Relaxed structures from a DFT study of the reaction MeOH → OMe* + H* (dissociative adsorption) on Mo(110), with half a layer of O in threefold hollows (2×1)

They can include metastable forms and reference structures, such as a clean host or a free molecule. Learned potentials proposed many of the starting structures, and made any amorphous part.

A slab (CH4Mo64O9), relaxed in r2SCAN+rVV10 with the first 32 atoms held:
78
Lattice="10.8912 0 0 -3.6304 10.2683 0 0 0 22.5" pbc="T T F"
Mo 0.908 1.284 6
Mo 3.63 1.284 6
Mo 6.353 1.284 6
Mo 9.076 1.284 6
Mo 0 3.851 6
Mo 2.723 3.851 6
Mo 5.446 3.851 6
Mo 8.168 3.851 6
Mo -0.908 6.418 6
Mo 1.815 6.418 6
Mo 4.538 6.418 6
Mo 7.261 6.418 6
Mo -1.815 8.985 6
Mo 0.908 8.985 6
Mo 3.63 8.985 6
Mo 6.353 8.985 6
Mo 0 0 8.223
Mo 2.723 0 8.223
Mo 5.446 0 8.223
Mo 8.168 0 8.223
Mo -0.908 2.567 8.223
Mo 1.815 2.567 8.223
Mo 4.538 2.567 8.223
Mo 7.261 2.567 8.223
Mo -1.815 5.134 8.223
Mo 0.908 5.134 8.223
Mo 3.63 5.134 8.223
Mo 6.353 5.134 8.223
Mo -2.723 7.701 8.223
Mo 0 7.701 8.223
Mo 2.723 7.701 8.223
Mo 5.446 7.701 8.223
Mo 3.616 1.297 10.425
Mo 9.054 1.297 10.432
Mo 2.702 3.869 10.436
Mo 8.149 3.867 10.431
Mo 1.803 6.422 10.442
Mo 7.243 6.431 10.432
Mo 0.884 9.004 10.419
Mo 6.335 9.004 10.429
Mo 0.903 1.289 10.478
Mo 6.349 1.293 10.485
Mo -0.011 3.852 10.479
Mo 5.431 3.87 10.493
Mo -0.905 6.421 10.486
Mo 4.537 6.427 10.492
Mo -1.823 8.994 10.482
Mo 3.625 8.995 10.474
Mo 5.338 0.08 12.635
Mo 10.779 0.078 12.631
Mo 4.427 2.649 12.631
Mo 9.875 2.66 12.625
Mo 8.973 5.221 12.634
Mo 2.615 7.82 12.586
Mo 8.06 7.781 12.629
Mo 1.815 2.518 12.668
Mo 7.278 2.538 12.699
Mo 0.939 5.142 12.722
Mo 6.372 5.106 12.703
Mo 3.531 5.166 12.688
Mo 0.011 7.678 12.689
Mo 5.46 7.659 12.696
Mo -0.886 10.236 12.694
Mo 4.558 10.242 12.699
O 1.31 0.904 13.81
O 6.748 0.912 13.818
O 0.418 3.448 13.834
O 5.852 3.476 13.823
O -0.507 6.059 13.833
O 4.961 6.055 13.845
O -1.418 8.616 13.815
O 4.035 8.607 13.812
O 2.247 5.161 14.73
H 1.865 4.327 15.056
H 2.8 7.017 15.411
C 2.215 6.175 15.773
H 1.183 6.467 15.956
H 2.681 5.766 16.667

A slab (CH4Mo64O9), relaxed in r2SCAN+rVV10 with the first 32 atoms held:
78
Lattice="10.8912 0 0 -3.6304 10.2683 0 0 0 22.5" pbc="T T F"
Mo 0.908 1.284 6
Mo 3.63 1.284 6
Mo 6.353 1.284 6
Mo 9.076 1.284 6
Mo 0 3.851 6
Mo 2.723 3.851 6
Mo 5.446 3.851 6
Mo 8.168 3.851 6
Mo -0.908 6.418 6
Mo 1.815 6.418 6
Mo 4.538 6.418 6
Mo 7.261 6.418 6
Mo -1.815 8.985 6
Mo 0.908 8.985 6
Mo 3.63 8.985 6
Mo 6.353 8.985 6
Mo 0 0 8.223
Mo 2.723 0 8.223
Mo 5.446 0 8.223
Mo 8.168 0 8.223
Mo -0.908 2.567 8.223
Mo 1.815 2.567 8.223
Mo 4.538 2.567 8.223
Mo 7.261 2.567 8.223
Mo -1.815 5.134 8.223
Mo 0.908 5.134 8.223
Mo 3.63 5.134 8.223
Mo 6.353 5.134 8.223
Mo -2.723 7.701 8.223
Mo 0 7.701 8.223
Mo 2.723 7.701 8.223
Mo 5.446 7.701 8.223
Mo 3.612 1.302 10.436
Mo 9.058 1.299 10.43
Mo 2.712 3.856 10.442
Mo 8.151 3.865 10.429
Mo 1.791 6.436 10.419
Mo 7.244 6.439 10.429
Mo 0.891 8.998 10.427
Mo 6.332 8.998 10.432
Mo 0.901 1.288 10.484
Mo 6.338 1.303 10.492
Mo 0.002 3.855 10.486
Mo 5.445 3.861 10.489
Mo -0.915 6.425 10.484
Mo 4.534 6.43 10.473
Mo -1.82 8.991 10.48
Mo 3.624 8.994 10.486
Mo 5.331 0.088 12.627
Mo 10.774 0.077 12.627
Mo 9.871 2.654 12.63
Mo 8.972 5.21 12.628
Mo 3.522 5.258 12.58
Mo 2.613 7.779 12.637
Mo 8.054 7.78 12.634
Mo 1.835 2.548 12.718
Mo 7.279 2.538 12.699
Mo 4.436 2.596 12.697
Mo 0.924 5.107 12.693
Mo 6.368 5.095 12.693
Mo 0.02 7.669 12.696
Mo 5.461 7.67 12.702
Mo -0.908 10.224 12.673
Mo 4.55 10.236 12.701
O 1.303 0.89 13.815
O 6.755 0.909 13.828
O 0.395 3.484 13.818
O 5.89 3.494 13.847
O -0.511 6.048 13.814
O 4.937 6.026 13.816
O -1.414 8.609 13.814
O 4.019 8.61 13.821
O 3.407 2.716 14.799
H 3.678 3.587 15.125
H 3.173 0.819 15.538
C 3.695 1.727 15.831
H 4.771 1.559 15.882
H 3.301 2.088 16.78

A slab (CH4Mo64O9), relaxed in r2SCAN+rVV10 with the first 32 atoms held:
78
Lattice="10.8912 0 0 -3.6304 10.2683 0 0 0 22.5" pbc="T T F"
Mo 0.908 1.284 6
Mo 3.63 1.284 6
Mo 6.353 1.284 6
Mo 9.076 1.284 6
Mo 0 3.851 6
Mo 2.723 3.851 6
Mo 5.446 3.851 6
Mo 8.168 3.851 6
Mo -0.908 6.418 6
Mo 1.815 6.418 6
Mo 4.538 6.418 6
Mo 7.261 6.418 6
Mo -1.815 8.985 6
Mo 0.908 8.985 6
Mo 3.63 8.985 6
Mo 6.353 8.985 6
Mo 0 0 8.223
Mo 2.723 0 8.223
Mo 5.446 0 8.223
Mo 8.168 0 8.223
Mo -0.908 2.567 8.223
Mo 1.815 2.567 8.223
Mo 4.538 2.567 8.223
Mo 7.261 2.567 8.223
Mo -1.815 5.134 8.223
Mo 0.908 5.134 8.223
Mo 3.63 5.134 8.223
Mo 6.353 5.134 8.223
Mo -2.723 7.701 8.223
Mo 0 7.701 8.223
Mo 2.723 7.701 8.223
Mo 5.446 7.701 8.223
Mo 3.611 1.291 10.425
Mo 9.053 1.302 10.432
Mo 2.71 3.873 10.442
Mo 8.146 3.864 10.429
Mo 1.812 6.423 10.441
Mo 7.244 6.434 10.424
Mo 0.889 8.999 10.427
Mo 6.337 9.01 10.421
Mo 0.905 1.293 10.481
Mo 6.344 1.291 10.487
Mo -0.006 3.858 10.484
Mo 5.429 3.872 10.491
Mo -0.911 6.424 10.48
Mo 4.535 6.429 10.487
Mo -1.821 8.991 10.483
Mo 3.624 8.996 10.48
Mo 5.334 0.074 12.637
Mo 10.776 0.081 12.627
Mo 4.421 2.633 12.614
Mo 9.859 2.643 12.632
Mo 8.946 5.215 12.628
Mo 2.617 7.776 12.613
Mo 8.066 7.785 12.621
Mo 1.815 2.519 12.678
Mo 7.266 2.539 12.703
Mo 0.902 5.094 12.681
Mo 6.367 5.106 12.687
Mo 0.021 7.666 12.695
Mo 5.47 7.683 12.673
Mo -0.889 10.231 12.697
Mo 4.55 10.243 12.698
Mo 3.486 5.15 12.752
O 1.303 0.903 13.814
O 6.738 0.911 13.82
O 0.394 3.47 13.814
O 5.828 3.479 13.824
O -0.51 6.037 13.807
O 5.04 6.113 13.846
O -1.417 8.609 13.813
O 4.031 8.608 13.802
O 3.169 4.965 15.003
H 3.998 5.422 15.237
H 1.96 3.437 15.628
H 3.71 3.075 15.714
C 2.942 3.836 15.87
H 2.954 4.179 16.904

A slab (CH4Mo64O9), relaxed in r2SCAN+rVV10 with the first 32 atoms held:
78
Lattice="10.8912 0 0 -3.6304 10.2683 0 0 0 22.5" pbc="T T F"
Mo 0.908 1.284 6
Mo 3.63 1.284 6
Mo 6.353 1.284 6
Mo 9.076 1.284 6
Mo 0 3.851 6
Mo 2.723 3.851 6
Mo 5.446 3.851 6
Mo 8.168 3.851 6
Mo -0.908 6.418 6
Mo 1.815 6.418 6
Mo 4.538 6.418 6
Mo 7.261 6.418 6
Mo -1.815 8.985 6
Mo 0.908 8.985 6
Mo 3.63 8.985 6
Mo 6.353 8.985 6
Mo 0 0 8.223
Mo 2.723 0 8.223
Mo 5.446 0 8.223
Mo 8.168 0 8.223
Mo -0.908 2.567 8.223
Mo 1.815 2.567 8.223
Mo 4.538 2.567 8.223
Mo 7.261 2.567 8.223
Mo -1.815 5.134 8.223
Mo 0.908 5.134 8.223
Mo 3.63 5.134 8.223
Mo 6.353 5.134 8.223
Mo -2.723 7.701 8.223
Mo 0 7.701 8.223
Mo 2.723 7.701 8.223
Mo 5.446 7.701 8.223
Mo 3.61 1.302 10.436
Mo 9.057 1.3 10.431
Mo 2.711 3.855 10.442
Mo 8.151 3.864 10.432
Mo 1.792 6.437 10.419
Mo 7.243 6.438 10.429
Mo 0.894 8.999 10.425
Mo 6.332 8.998 10.432
Mo 0.896 1.285 10.478
Mo 6.338 1.303 10.493
Mo 0.002 3.854 10.485
Mo 5.444 3.86 10.493
Mo -0.916 6.427 10.482
Mo 4.532 6.428 10.473
Mo -1.82 8.99 10.477
Mo 3.625 8.994 10.485
Mo 5.334 0.086 12.63
Mo 10.783 0.094 12.625
Mo 9.881 2.656 12.633
Mo 8.97 5.215 12.629
Mo 3.522 5.258 12.585
Mo 2.616 7.779 12.635
Mo 8.056 7.78 12.63
Mo 7.279 2.542 12.703
Mo 1.846 2.574 12.72
Mo 4.44 2.595 12.69
Mo 0.919 5.112 12.688
Mo 6.367 5.093 12.695
Mo 0.022 7.67 12.695
Mo 5.466 7.676 12.699
Mo -0.909 10.218 12.666
Mo 4.555 10.241 12.699
O 1.326 0.881 13.834
O 6.76 0.911 13.823
O 0.402 3.492 13.832
O 5.868 3.49 13.845
O -0.508 6.049 13.816
O 4.944 6.041 13.812
O -1.414 8.604 13.809
O 4.025 8.614 13.817
O 3.159 2.595 14.729
H 2.769 1.765 15.057
H 3.787 4.418 15.432
C 3.134 3.615 15.766
H 2.111 3.968 15.897
H 3.527 3.184 16.685

A slab (CH4Mo64O9), relaxed in r2SCAN+rVV10 with the first 32 atoms held:
78
Lattice="10.8912 0 0 -3.6304 10.2683 0 0 0 22.5" pbc="T T F"
Mo 0.908 1.284 6
Mo 3.63 1.284 6
Mo 6.353 1.284 6
Mo 9.076 1.284 6
Mo 0 3.851 6
Mo 2.723 3.851 6
Mo 5.446 3.851 6
Mo 8.168 3.851 6
Mo -0.908 6.418 6
Mo 1.815 6.418 6
Mo 4.538 6.418 6
Mo 7.261 6.418 6
Mo -1.815 8.985 6
Mo 0.908 8.985 6
Mo 3.63 8.985 6
Mo 6.353 8.985 6
Mo 0 0 8.223
Mo 2.723 0 8.223
Mo 5.446 0 8.223
Mo 8.168 0 8.223
Mo -0.908 2.567 8.223
Mo 1.815 2.567 8.223
Mo 4.538 2.567 8.223
Mo 7.261 2.567 8.223
Mo -1.815 5.134 8.223
Mo 0.908 5.134 8.223
Mo 3.63 5.134 8.223
Mo 6.353 5.134 8.223
Mo -2.723 7.701 8.223
Mo 0 7.701 8.223
Mo 2.723 7.701 8.223
Mo 5.446 7.701 8.223
Mo 3.621 1.303 10.443
Mo 9.058 1.297 10.421
Mo 2.699 3.863 10.441
Mo 8.155 3.864 10.421
Mo 1.803 6.433 10.448
Mo 7.24 6.434 10.425
Mo 0.888 9 10.425
Mo 6.33 9.004 10.431
Mo 0.894 1.288 10.476
Mo 6.349 1.293 10.484
Mo -0.015 3.849 10.458
Mo 5.443 3.854 10.483
Mo -0.917 6.425 10.475
Mo 4.523 6.432 10.503
Mo -1.826 8.998 10.477
Mo 3.624 9 10.48
Mo 5.343 0.035 12.637
Mo 10.776 0.109 12.629
Mo 9.895 2.687 12.615
Mo 8.983 5.237 12.618
Mo 8.035 7.786 12.635
Mo 2.729 0 12.697
Mo 7.29 2.529 12.686
Mo 1.799 2.561 12.695
Mo 4.45 2.672 12.668
Mo 6.379 5.107 12.678
Mo 0.879 5.15 12.692
Mo 3.563 5.168 12.668
Mo -0.05 7.727 12.664
Mo 5.444 7.654 12.693
Mo 2.551 7.804 12.677
Mo 4.551 10.221 12.695
O 1.288 0.909 13.821
O 6.734 0.9 13.803
O 0.411 3.492 13.845
H 3.236 3.458 13.83
O 5.93 3.471 13.827
O 5.023 6.034 13.846
O -0.525 6.107 13.816
O -1.461 8.648 13.811
O 4.055 8.614 13.839
O 2.317 6.096 14.069
C 2.408 6.059 15.508
H 2.388 5.018 15.831
H 3.342 6.535 15.803
H 1.549 6.595 15.91

A slab (CH4Mo64O9), relaxed in r2SCAN+rVV10 with the first 32 atoms held:
78
Lattice="10.8912 0 0 -3.6304 10.2683 0 0 0 22.5" pbc="T T F"
Mo 0.908 1.284 6
Mo 3.63 1.284 6
Mo 6.353 1.284 6
Mo 9.076 1.284 6
Mo 0 3.851 6
Mo 2.723 3.851 6
Mo 5.446 3.851 6
Mo 8.168 3.851 6
Mo -0.908 6.418 6
Mo 1.815 6.418 6
Mo 4.538 6.418 6
Mo 7.261 6.418 6
Mo -1.815 8.985 6
Mo 0.908 8.985 6
Mo 3.63 8.985 6
Mo 6.353 8.985 6
Mo 0 0 8.223
Mo 2.723 0 8.223
Mo 5.446 0 8.223
Mo 8.168 0 8.223
Mo -0.908 2.567 8.223
Mo 1.815 2.567 8.223
Mo 4.538 2.567 8.223
Mo 7.261 2.567 8.223
Mo -1.815 5.134 8.223
Mo 0.908 5.134 8.223
Mo 3.63 5.134 8.223
Mo 6.353 5.134 8.223
Mo -2.723 7.701 8.223
Mo 0 7.701 8.223
Mo 2.723 7.701 8.223
Mo 5.446 7.701 8.223
Mo 3.607 1.297 10.437
Mo 9.062 1.298 10.418
Mo 8.152 3.862 10.422
Mo 1.797 6.435 10.429
Mo 7.239 6.436 10.431
Mo 0.893 9.006 10.432
Mo 6.332 9.001 10.426
Mo 0.89 1.279 10.462
Mo 6.35 1.289 10.481
Mo -0.007 3.855 10.47
Mo 2.717 3.866 10.456
Mo 5.425 3.865 10.507
Mo -0.922 6.431 10.474
Mo 4.533 6.43 10.486
Mo -1.826 8.992 10.482
Mo 3.63 8.994 10.482
Mo 5.342 0.115 12.645
Mo 10.799 0.117 12.622
Mo 9.903 2.68 12.615
Mo 8.945 5.225 12.628
Mo 2.607 7.762 12.635
Mo 8.046 7.793 12.639
Mo 7.294 2.539 12.68
Mo 1.804 2.579 12.698
Mo 4.485 2.582 12.666
Mo 6.355 5.099 12.688
Mo 0.834 5.15 12.657
Mo 3.468 5.226 12.716
Mo -0.005 7.714 12.687
Mo 5.454 7.656 12.69
Mo 4.567 10.228 12.693
Mo -0.905 10.267 12.693
O 1.328 0.919 13.841
O 6.784 0.904 13.816
O 0.391 3.514 13.831
O 5.923 3.457 13.834
O -0.553 6.093 13.811
H 2.281 6.118 13.817
O -1.44 8.639 13.809
O 4.029 8.613 13.809
O 5.014 6.045 13.855
O 3.247 3.481 14.078
C 3.314 3.432 15.517
H 3.129 2.405 15.837
H 4.306 3.76 15.825
H 2.543 4.093 15.912

A slab (CH4Mo64O9), relaxed in r2SCAN+rVV10 with the first 32 atoms held:
78
Lattice="10.8912 0 0 -3.6304 10.2683 0 0 0 22.5" pbc="T T F"
Mo 0.908 1.284 6
Mo 3.63 1.284 6
Mo 6.353 1.284 6
Mo 9.076 1.284 6
Mo 0 3.851 6
Mo 2.723 3.851 6
Mo 5.446 3.851 6
Mo 8.168 3.851 6
Mo -0.908 6.418 6
Mo 1.815 6.418 6
Mo 4.538 6.418 6
Mo 7.261 6.418 6
Mo -1.815 8.985 6
Mo 0.908 8.985 6
Mo 3.63 8.985 6
Mo 6.353 8.985 6
Mo 0 0 8.223
Mo 2.723 0 8.223
Mo 5.446 0 8.223
Mo 8.168 0 8.223
Mo -0.908 2.567 8.223
Mo 1.815 2.567 8.223
Mo 4.538 2.567 8.223
Mo 7.261 2.567 8.223
Mo -1.815 5.134 8.223
Mo 0.908 5.134 8.223
Mo 3.63 5.134 8.223
Mo 6.353 5.134 8.223
Mo -2.723 7.701 8.223
Mo 0 7.701 8.223
Mo 2.723 7.701 8.223
Mo 5.446 7.701 8.223
Mo 3.607 1.296 10.437
Mo 9.061 1.298 10.418
Mo 8.152 3.862 10.423
Mo 1.797 6.435 10.43
Mo 7.239 6.436 10.43
Mo 0.892 9.006 10.43
Mo 6.332 9.001 10.426
Mo 0.889 1.28 10.461
Mo 6.349 1.288 10.481
Mo -0.007 3.856 10.469
Mo 2.716 3.866 10.457
Mo 5.425 3.866 10.506
Mo -0.923 6.433 10.473
Mo 4.533 6.431 10.484
Mo -1.826 8.993 10.481
Mo 3.629 8.994 10.481
Mo 5.34 0.114 12.645
Mo 10.797 0.119 12.619
Mo 9.902 2.683 12.614
Mo 8.945 5.226 12.628
Mo 2.605 7.764 12.633
Mo 8.045 7.792 12.637
Mo 7.292 2.537 12.68
Mo 1.803 2.577 12.698
Mo 4.484 2.583 12.666
Mo 6.353 5.096 12.688
Mo 0.834 5.152 12.658
Mo 3.468 5.225 12.714
Mo -0.007 7.714 12.687
Mo 5.452 7.653 12.688
Mo 4.564 10.227 12.691
Mo -0.906 10.265 12.693
O 1.326 0.916 13.839
O 6.782 0.903 13.816
O 0.393 3.514 13.83
O 5.923 3.457 13.835
O -0.551 6.092 13.813
H 2.282 6.118 13.816
O -1.444 8.638 13.809
O 4.031 8.613 13.809
O 5.014 6.044 13.855
O 3.246 3.485 14.075
C 3.315 3.452 15.513
H 3.269 2.412 15.84
H 4.254 3.911 15.821
H 2.461 4.007 15.9
